Relaxed crystal structures

ZnP2 (P43212), relaxed in HSE06:
{"group": "P4_32_12", "cell": {"a": 5.081, "c": 18.577}, "sites": [["Zn", "8b", 0.1377, 0.3452, 0.1994], ["P", "8b", 0.0107, 0.0169, 0.3741], ["P", "8b", 0.1818, 0.6977, 0.44]]}

Zn2Sn2SbP3 (C2), relaxed in HSE06:
{"group": "C2", "cell": {"a": 13.003, "b": 5.824, "c": 5.84, "beta": 116.48}, "sites": [["Zn", "4c", 0.1349, 0, 0.8621], ["Sn", "4c", 0.1286, 0.534, 0.3912], ["Sb", "2a", 0, 0.2376, 0], ["P", "2b", 0, 0.7896, 0.5], ["P", "4c", 0.25, 0.2707, 0.7631]]}

BaSiP2 (C2/c), relaxed in HSE06:
{"group": "C2/c", "cell": {"a": 10.437, "b": 10.437, "c": 14.724, "beta": 100.22}, "sites": [["Ba", "8f", 0.0358, 0.1867, 0.3945], ["Ba", "8f", 0.2145, 0.4384, 0.1098], ["Si", "8f", 0.1031, 0.1892, 0.667], ["Si", "8f", 0.1442, 0.4364, 0.8331], ["P", "4e", 0, 0.4315, 0.25], ["P", "4e", 0, 0.9427, 0.25], ["P", "8f", 0.0435, 0.3134, 0.927], ["P", "8f", 0.2071, 0.0631, 0.5762], ["P", "8f", 0.2441, 0.1876, 0.2494]]}

BaSiP2 (I-42d), relaxed in HSE06:
{"group": "I-42d", "cell": {"a": 7.056, "c": 7.89}, "sites": [["Si", "4a", 0, 0, 0], ["Ba", "4b", 0, 0, 0.5], ["P", "8d", 0.1442, 0.25, 0.125]]}

MgHgSn2P4 (I-4), relaxed in HSE06:
{"group": "I-4", "cell": {"a": 5.904, "c": 11.523}, "sites": [["Mg", "2a", 0, 0, 0], ["Hg", "2c", 0, 0.5, 0.25], ["Sn", "2b", 0, 0, 0.5], ["Sn", "2d", 0, 0.5, 0.75], ["P", "8g", 0.2442, 0.2524, 0.6238]]}
